Relaxed structures: P63/mmc Ti3Al(10-10) on F-43m CdSe(110)

4 cells of Ti3Al(10-10) on 4 of CdSe(110), with [1-213] along [1-1-2]; the film is strained by +2.8% and −3.2% in the plane and +0.8% along its normal. The learned potential PET-MAD placed the film on the substrate, for up to three pairs of terminations. DFT then relaxed up to 6 Å on each side of the interface, with the rest of the substrate held and the rest of the film rigid, and the same atoms of each slab alone.

The interface (24 Al, 44 Cd, 44 Se and 72 Ti atoms), relaxed in r2SCAN+rVV10:
184
Lattice="4.3211 6.1109 0 -12.9632 6.1109 0 0 0 50.4" pbc="T T F"
Se -2.155 1.693 6.873
Se -10.797 7.804 6.873
Se -6.476 7.804 6.873
Se -2.155 7.804 6.873
Cd 0.005 0.479 7.605
Cd -8.637 6.59 7.605
Cd -4.316 6.59 7.605
Cd 0.005 6.59 7.605
Cd -6.477 3.071 9.098
Cd -2.156 3.071 9.098
Cd 2.165 3.071 9.098
Cd -6.477 9.182 9.098
Se -8.639 4.598 9.267
Se -4.318 4.598 9.267
Se 0.003 4.598 9.267
Se -8.639 10.708 9.267
Se -2.156 1.574 11.335
Se -10.798 7.685 11.335
Se -6.477 7.685 11.335
Se -2.156 7.685 11.335
Cd 0.005 0.041 11.424
Cd -8.637 6.152 11.424
Cd -4.316 6.152 11.424
Cd 0.005 6.152 11.424
Cd -6.482 3.055 13.53
Cd -2.16 3.055 13.53
Cd 2.16 3.055 13.53
Se -8.642 4.583 13.53
Se -4.321 4.583 13.53
Se 0 4.583 13.53
Cd -6.482 9.166 13.53
Se -8.642 10.694 13.53
Cd 0 0 15.69
Se -2.16 1.528 15.69
Cd -8.642 6.111 15.69
Cd -4.321 6.111 15.69
Cd 0 6.111 15.69
Se -10.803 7.639 15.69
Se -6.482 7.639 15.69
Se -2.16 7.639 15.69
Cd -6.482 3.055 17.851
Cd -2.16 3.055 17.851
Cd 2.16 3.055 17.851
Se -8.642 4.583 17.851
Se -4.321 4.583 17.851
Se 0 4.583 17.851
Cd -6.482 9.166 17.851
Se -8.642 10.694 17.851
Cd 0 0 20.011
Se -2.16 1.528 20.011
Cd -8.642 6.111 20.011
Cd -4.321 6.111 20.011
Cd 0 6.111 20.011
Se -10.803 7.639 20.011
Se -6.482 7.639 20.011
Se -2.16 7.639 20.011
Cd -6.482 3.055 22.172
Cd -2.16 3.055 22.172
Cd 2.16 3.055 22.172
Se -8.642 4.583 22.172
Se -4.321 4.583 22.172
Se 0 4.583 22.172
Cd -6.482 9.166 22.172
Se -8.642 10.694 22.172
Se -10.909 7.357 24.047
Cd -4.293 6.251 24.217
Se -2.213 1.605 24.395
Cd 4.119 6.029 24.373
Cd -8.559 6.099 24.35
Cd -0.02 6.102 24.387
Se -6.49 7.681 24.401
Se -2.073 7.725 24.398
Cd 1.628 2.947 25.897
Se -8.629 4.243 26.19
Se -8.971 10.281 26.174
Cd -2.14 3.21 26.478
Cd -6.194 3.338 26.465
Se -4.096 4.944 26.518
Se -0.025 4.805 26.794
Cd -6.481 8.606 26.954
Se -10.981 7.209 27.882
Cd -3.635 6.809 28.523
Cd -7.714 10.728 28.49
Cd 2.386 3.962 28.604
Cd -9.092 5.127 28.586
Se -0.868 7.821 28.712
Se -1.663 1.83 28.778
Se -6.447 6.101 28.972
Ti -0.423 5.364 29.58
Ti 0.542 1.073 29.969
Ti -5.805 3.875 30.042
Ti -6.894 8.435 29.967
Al -9.673 7.704 30.217
Al -3.079 4.726 30.317
Al 2.262 6.106 30.32
Al -4.208 9.154 30.338
Ti -3.834 2.065 30.894
Ti -2.175 7.32 31.004
Ti -1.186 2.892 31.079
Ti -10.545 5.011 31.136
Ti -7.822 5.732 31.114
Ti -5.006 6.584 31.075
Ti -8.825 10.343 31.08
Ti 1.361 3.603 31.206
Ti -0.73 0.487 32.627
Ti -4.505 4.332 32.646
Ti 0.807 5.88 32.611
Ti -11.007 7.37 32.584
Ti -8.274 8.099 32.638
Ti -7.196 3.512 32.666
Ti -1.762 5.086 32.694
Ti -5.63 8.914 32.658
Al -2.609 2.41 33.489
Al 2.781 3.943 33.534
Al -9.118 5.455 33.53
Al -3.685 6.992 33.5
Ti -6.406 6.218 33.605
Ti -0.984 7.771 33.594
Ti -7.49 10.801 33.64
Ti 0.095 3.168 33.655
Ti -3.159 4.698 35.113
Ti 2.243 6.225 35.113
Ti -9.64 7.753 35.113
Ti -4.239 9.281 35.113
Al 0.622 0.878 35.18
Al -5.859 3.933 35.18
Al -0.458 5.461 35.18
Al -6.939 8.517 35.18
Ti -3.985 1.998 36.022
Ti -1.259 2.81 36.026
Ti 1.416 3.526 36.022
Ti -10.467 5.054 36.022
Ti -7.741 5.866 36.026
Ti -5.066 6.582 36.022
Ti -2.34 7.394 36.026
Ti -8.821 10.449 36.026
Ti -0.715 0.518 37.683
Ti -7.196 3.574 37.683
Ti -4.524 4.293 37.683
Ti -1.795 5.102 37.683
Ti 0.877 5.821 37.683
Ti -11.006 7.348 37.683
Ti -8.276 8.157 37.683
Ti -5.604 8.876 37.683
Al 0.08 3.167 38.526
Al -6.401 6.223 38.526
Al -1 7.751 38.526
Al -7.481 10.806 38.526
Ti -2.62 2.406 38.594
Ti 2.781 3.933 38.594
Ti -9.102 5.461 38.594
Ti -3.701 6.989 38.594
Ti 0.622 0.878 40.113
Ti -5.859 3.934 40.113
Ti -0.458 5.461 40.113
Ti -6.94 8.517 40.113
Al -3.16 4.698 40.173
Al 2.241 6.226 40.173
Al -9.642 7.753 40.173
Al -4.24 9.281 40.173
Ti -3.988 2.046 41.042
Ti -1.256 2.764 41.034
Ti 1.413 3.573 41.042
Ti -10.47 5.101 41.042
Ti -7.737 5.819 41.034
Ti -5.069 6.629 41.042
Ti -2.336 7.347 41.034
Ti -8.817 10.403 41.034
Ti -0.727 0.463 42.637
Ti -7.208 3.518 42.637
Ti -4.493 4.356 42.644
Ti -1.807 5.046 42.637
Ti 0.908 5.884 42.644
Ti -10.975 7.411 42.644
Ti -8.289 8.102 42.637
Ti -5.573 8.939 42.644
Al -2.617 2.408 43.467
Al 2.784 3.935 43.467
Al -9.098 5.463 43.467
Al -3.697 6.991 43.467
Ti 0.084 3.168 43.553
Ti -6.398 6.223 43.553
Ti -0.996 7.751 43.553
Ti -7.478 10.807 43.553

The strained slab of P63/mmc Ti3Al(10-10) alone (24 Al and 72 Ti atoms), relaxed in r2SCAN+rVV10:
96
Lattice="4.3211 6.1109 0 -12.9632 6.1109 0 0 0 26.88" pbc="T T F"
Ti 0.617 0.876 6.734
Ti -5.865 3.932 6.734
Ti -0.463 5.46 6.734
Ti -6.945 8.514 6.734
Al -3.165 4.696 6.829
Al 2.236 6.223 6.829
Al -9.646 7.751 6.83
Al -4.245 9.279 6.83
Ti -3.994 2.069 7.645
Ti -1.253 2.74 7.649
Ti 1.407 3.597 7.645
Ti -10.476 5.124 7.646
Ti -7.735 5.795 7.649
Ti -5.074 6.652 7.645
Ti -2.333 7.323 7.649
Ti -8.815 10.378 7.649
Ti -0.717 0.457 9.283
Ti -7.199 3.513 9.283
Ti -4.535 4.351 9.283
Ti -1.797 5.04 9.283
Ti 0.866 5.879 9.283
Ti -11.017 7.407 9.283
Ti -8.279 8.096 9.283
Ti -5.615 8.934 9.283
Al -2.627 2.404 10.091
Al 2.775 3.931 10.091
Al -9.108 5.459 10.091
Al -3.707 6.987 10.091
Ti 0.073 3.167 10.198
Ti -6.408 6.223 10.198
Ti -1.007 7.75 10.198
Ti -7.489 10.806 10.198
Ti -3.164 4.696 11.701
Ti 2.237 6.224 11.701
Ti -9.646 7.752 11.701
Ti -4.244 9.279 11.701
Al 0.617 0.877 11.768
Al -5.865 3.932 11.768
Al -0.463 5.46 11.768
Al -6.945 8.515 11.768
Ti -3.991 1.997 12.611
Ti -1.265 2.809 12.614
Ti 1.41 3.525 12.611
Ti -10.473 5.052 12.611
Ti -7.747 5.864 12.614
Ti -5.071 6.58 12.611
Ti -2.345 7.392 12.614
Ti -8.827 10.448 12.614
Ti -0.72 0.517 14.271
Ti -7.202 3.573 14.271
Ti -4.53 4.292 14.271
Ti -1.8 5.1 14.271
Ti 0.872 5.819 14.271
Ti -11.011 7.347 14.271
Ti -8.282 8.156 14.271
Ti -5.61 8.875 14.271
Al 0.075 3.166 15.114
Al -6.407 6.221 15.114
Al -1.005 7.749 15.114
Al -7.487 10.805 15.114
Ti -2.626 2.404 15.182
Ti 2.775 3.932 15.182
Ti -9.108 5.46 15.182
Ti -3.706 6.988 15.182
Ti 0.617 0.877 16.702
Ti -5.865 3.932 16.702
Ti -0.464 5.46 16.702
Ti -6.945 8.515 16.702
Al -3.166 4.697 16.762
Al 2.235 6.224 16.762
Al -9.647 7.752 16.762
Al -4.246 9.28 16.762
Ti -3.994 2.044 17.63
Ti -1.261 2.763 17.622
Ti 1.407 3.572 17.63
Ti -10.476 5.1 17.63
Ti -7.743 5.818 17.622
Ti -5.074 6.627 17.63
Ti -2.341 7.346 17.622
Ti -8.823 10.401 17.622
Ti -0.732 0.462 19.225
Ti -7.214 3.517 19.225
Ti -4.499 4.355 19.232
Ti -1.812 5.045 19.225
Ti 0.903 5.882 19.232
Ti -10.98 7.41 19.232
Ti -8.294 8.1 19.225
Ti -5.579 8.938 19.232
Al -2.622 2.406 20.055
Ti 0.078 3.167 20.141
Al 2.779 3.934 20.055
Al -9.104 5.462 20.055
Ti -6.403 6.222 20.141
Al -3.703 6.989 20.055
Ti -1.002 7.75 20.141
Ti -7.484 10.805 20.141

The interface (24 Al, 44 Cd, 44 Se and 72 Ti atoms), relaxed in r2SCAN+rVV10:
184
Lattice="4.3211 6.1109 0 -12.9632 6.1109 0 0 0 50.4" pbc="T T F"
Se -2.155 1.693 6.655
Se -10.797 7.804 6.655
Se -6.476 7.804 6.655
Se -2.155 7.804 6.655
Cd 0.005 0.479 7.387
Cd -8.637 6.59 7.387
Cd -4.316 6.59 7.387
Cd 0.005 6.59 7.387
Cd -6.477 3.071 8.88
Cd -2.156 3.071 8.88
Cd 2.165 3.071 8.88
Cd -6.477 9.182 8.88
Se -8.639 4.598 9.05
Se -4.318 4.598 9.05
Se 0.003 4.598 9.05
Se -8.639 10.708 9.05
Se -2.156 1.574 11.117
Se -10.798 7.685 11.117
Se -6.477 7.685 11.117
Se -2.156 7.685 11.117
Cd 0.005 0.041 11.206
Cd -8.637 6.152 11.206
Cd -4.316 6.152 11.206
Cd 0.005 6.152 11.206
Cd -6.482 3.055 13.312
Cd -2.16 3.055 13.312
Cd 2.16 3.055 13.312
Se -8.642 4.583 13.312
Se -4.321 4.583 13.312
Se 0 4.583 13.312
Cd -6.482 9.166 13.312
Se -8.642 10.694 13.312
Cd 0 0 15.472
Se -2.16 1.528 15.472
Cd -8.642 6.111 15.472
Cd -4.321 6.111 15.472
Cd 0 6.111 15.472
Se -10.803 7.639 15.472
Se -6.482 7.639 15.472
Se -2.16 7.639 15.472
Cd -6.482 3.055 17.633
Cd -2.16 3.055 17.633
Cd 2.16 3.055 17.633
Se -8.642 4.583 17.633
Se -4.321 4.583 17.633
Se 0 4.583 17.633
Cd -6.482 9.166 17.633
Se -8.642 10.694 17.633
Cd 0 0 19.793
Se -2.16 1.528 19.793
Cd -8.642 6.111 19.793
Cd -4.321 6.111 19.793
Cd 0 6.111 19.793
Se -10.803 7.639 19.793
Se -6.482 7.639 19.793
Se -2.16 7.639 19.793
Cd -6.482 3.055 21.954
Cd -2.16 3.055 21.954
Cd 2.16 3.055 21.954
Se -8.642 4.583 21.954
Se -4.321 4.583 21.954
Se 0 4.583 21.954
Cd -6.482 9.166 21.954
Se -8.642 10.694 21.954
Cd -8.532 6.211 24.025
Cd 0.044 6.239 23.997
Se -10.85 7.438 23.954
Cd -4.268 6.094 24.131
Se -6.37 7.691 24.099
Se -2.16 1.645 24.231
Cd 4.182 6.054 24.16
Se -2.142 7.688 24.176
Se 0.182 4.407 25.869
Cd -6.36 9.503 26.018
Cd -10.807 8.731 26.22
Se -8.781 10.458 26.181
Cd -6.472 3.162 26.285
Cd -2.146 3.308 26.336
Se -8.5 4.831 26.261
Se -4.334 4.752 26.419
Cd 0.822 5.381 28.181
Se -11.098 7.111 28.303
Se -6.032 8.274 28.35
Cd -8.409 5.616 28.818
Cd -4.475 6.088 28.783
Se -2.392 8.183 28.806
Cd -8.999 10.53 28.847
Se -1.613 3.118 29.038
Ti -4.446 8.983 30.425
Ti 0.338 0.738 30.468
Ti -6.144 3.744 30.55
Ti -9.905 7.601 30.467
Ti -7.26 8.181 30.495
Ti -3.345 4.18 30.606
Ti -0.694 5.031 30.618
Ti 2.012 5.997 30.631
Ti -2.606 7.037 31.289
Al -6.388 10.917 31.273
Al -5.308 6.28 31.424
Al 0.077 7.794 31.442
Al 1.243 3.31 31.463
Ti -8.057 5.532 31.539
Ti -9.017 10.186 31.529
Ti -1.485 2.479 31.575
Ti -5.845 8.631 32.83
Ti -11.244 7.066 32.859
Ti -4.768 4.017 32.957
Al -2.065 4.789 33.036
Ti 0.657 5.554 32.986
Al 3.375 6.317 33.045
Al -8.547 7.844 33.003
Al -3.15 9.331 32.979
Ti -3.943 6.717 33.844
Ti -2.858 2.131 33.906
Ti -0.16 2.852 33.921
Ti 2.573 3.681 33.895
Ti -9.339 5.193 33.916
Ti -6.667 5.896 33.874
Ti -1.289 7.416 33.875
Ti -7.719 10.476 33.915
Ti 0.361 0.556 35.528
Ti -6.121 3.611 35.528
Ti -3.391 4.42 35.528
Ti -0.719 5.139 35.528
Ti 2.01 5.947 35.528
Ti -9.873 7.475 35.528
Ti -7.201 8.194 35.528
Ti -4.472 9.003 35.528
Al -1.516 2.485 36.372
Ti 1.184 3.251 36.44
Al -7.998 5.541 36.372
Ti -5.297 6.307 36.44
Al -2.597 7.069 36.372
Ti 0.104 7.835 36.44
Al -9.078 10.124 36.372
Ti -6.378 10.89 36.44
Al -4.755 4.015 38.034
Ti -2.055 4.779 37.967
Al 0.646 5.543 38.034
Ti 3.347 6.307 37.967
Al -11.237 7.071 38.034
Ti -8.536 7.835 37.967
Al -5.835 8.598 38.034
Ti -3.135 9.363 37.967
Ti -2.881 2.08 38.877
Ti -0.155 2.892 38.881
Ti 2.52 3.608 38.877
Ti -9.363 5.136 38.877
Ti -6.637 5.948 38.881
Ti -3.962 6.663 38.877
Ti -1.236 7.475 38.881
Ti -7.717 10.531 38.881
Ti 0.386 0.599 40.532
Ti -6.096 3.654 40.532
Ti -3.412 4.38 40.533
Ti -0.694 5.182 40.532
Ti 1.989 5.907 40.533
Ti -9.894 7.435 40.533
Ti -7.176 8.237 40.532
Ti -4.492 8.963 40.533
Al 1.186 3.252 41.343
Al -5.295 6.307 41.343
Al 0.106 7.835 41.343
Al -6.376 10.89 41.343
Ti -1.514 2.489 41.48
Ti -7.995 5.545 41.48
Ti -2.594 7.072 41.48
Ti -9.076 10.128 41.48
Ti -4.751 4.011 42.906
Ti 0.65 5.539 42.906
Ti -11.233 7.066 42.906
Ti -5.832 8.594 42.906
Al -2.051 4.777 43.078
Al 3.35 6.305 43.078
Al -8.533 7.833 43.078
Al -3.131 9.361 43.078
Ti -2.955 2.08 43.768
Ti -0.069 2.891 43.77
Ti 2.447 3.607 43.768
Ti -9.436 5.135 43.768
Ti -6.551 5.947 43.77
Ti -4.035 6.663 43.768
Ti -1.15 7.475 43.77
Ti -7.631 10.53 43.77

The strained slab of P63/mmc Ti3Al(10-10) alone (24 Al and 72 Ti atoms), relaxed in r2SCAN+rVV10:
96
Lattice="4.3211 6.1109 0 -12.9632 6.1109 0 0 0 26.88" pbc="T T F"
Ti 0.3 0.556 6.881
Ti -6.181 3.611 6.881
Ti -3.306 4.443 6.881
Ti -0.78 5.139 6.881
Ti 2.095 5.97 6.881
Ti -9.788 7.498 6.881
Ti -7.261 8.194 6.881
Ti -4.387 9.026 6.881
Al 1.198 3.263 7.533
Al -5.283 6.318 7.533
Al 0.118 7.846 7.533
Al -6.364 10.901 7.533
Ti -1.503 2.499 7.745
Ti -7.985 5.554 7.745
Ti -2.583 7.082 7.745
Ti -9.065 10.138 7.745
Ti -4.744 4.027 9.147
Ti 0.657 5.554 9.147
Ti -11.226 7.082 9.147
Ti -5.824 8.61 9.147
Al -2.043 4.79 9.292
Al 3.358 6.318 9.292
Al -8.525 7.845 9.292
Al -3.123 9.373 9.292
Ti -2.836 2.135 10.103
Ti -0.17 2.862 10.103
Ti 2.565 3.662 10.103
Ti -9.318 5.19 10.103
Ti -6.652 5.917 10.103
Ti -3.917 6.718 10.103
Ti -1.251 7.445 10.103
Ti -7.732 10.5 10.103
Ti 0.373 0.567 11.764
Ti -6.108 3.622 11.764
Ti -3.379 4.431 11.764
Ti -0.707 5.15 11.764
Ti 2.022 5.958 11.764
Ti -9.861 7.486 11.764
Ti -7.189 8.205 11.764
Ti -4.459 9.014 11.764
Al -1.504 2.496 12.608
Al -7.985 5.552 12.608
Al -2.584 7.079 12.608
Al -9.066 10.135 12.608
Ti 1.197 3.262 12.676
Ti -5.285 6.318 12.676
Ti 0.117 7.846 12.676
Ti -6.365 10.901 12.676
Ti -2.042 4.79 14.204
Ti 3.359 6.318 14.204
Ti -8.524 7.846 14.204
Ti -3.122 9.374 14.204
Al -4.742 4.026 14.27
Al 0.659 5.554 14.27
Al -11.224 7.082 14.27
Al -5.823 8.609 14.27
Ti -2.869 2.091 15.113
Ti -0.143 2.903 15.117
Ti 2.533 3.619 15.113
Ti -9.35 5.147 15.113
Ti -6.625 5.959 15.117
Ti -3.949 6.674 15.113
Ti -1.223 7.486 15.117
Ti -7.705 10.542 15.117
Ti 0.399 0.609 16.768
Ti -6.083 3.665 16.768
Ti -3.399 4.391 16.769
Ti -0.682 5.193 16.768
Ti 2.002 5.918 16.769
Ti -9.881 7.446 16.769
Ti -7.163 8.248 16.768
Ti -4.48 8.974 16.769
Al 1.199 3.263 17.579
Al -5.283 6.318 17.579
Al 0.118 7.846 17.579
Al -6.363 10.901 17.579
Ti -1.501 2.5 17.717
Ti -7.983 5.555 17.717
Ti -2.582 7.083 17.717
Ti -9.063 10.139 17.717
Ti -4.739 4.022 19.142
Ti 0.662 5.55 19.142
Ti -11.22 7.077 19.142
Ti -5.819 8.605 19.142
Al -2.039 4.788 19.314
Al 3.363 6.316 19.314
Al -8.52 7.844 19.314
Al -3.119 9.371 19.314
Ti -2.942 2.091 20.004
Ti -0.057 2.902 20.006
Ti 2.459 3.618 20.004
Ti -9.424 5.146 20.004
Ti -6.538 5.958 20.006
Ti -4.022 6.674 20.004
Ti -1.137 7.486 20.006
Ti -7.619 10.541 20.006
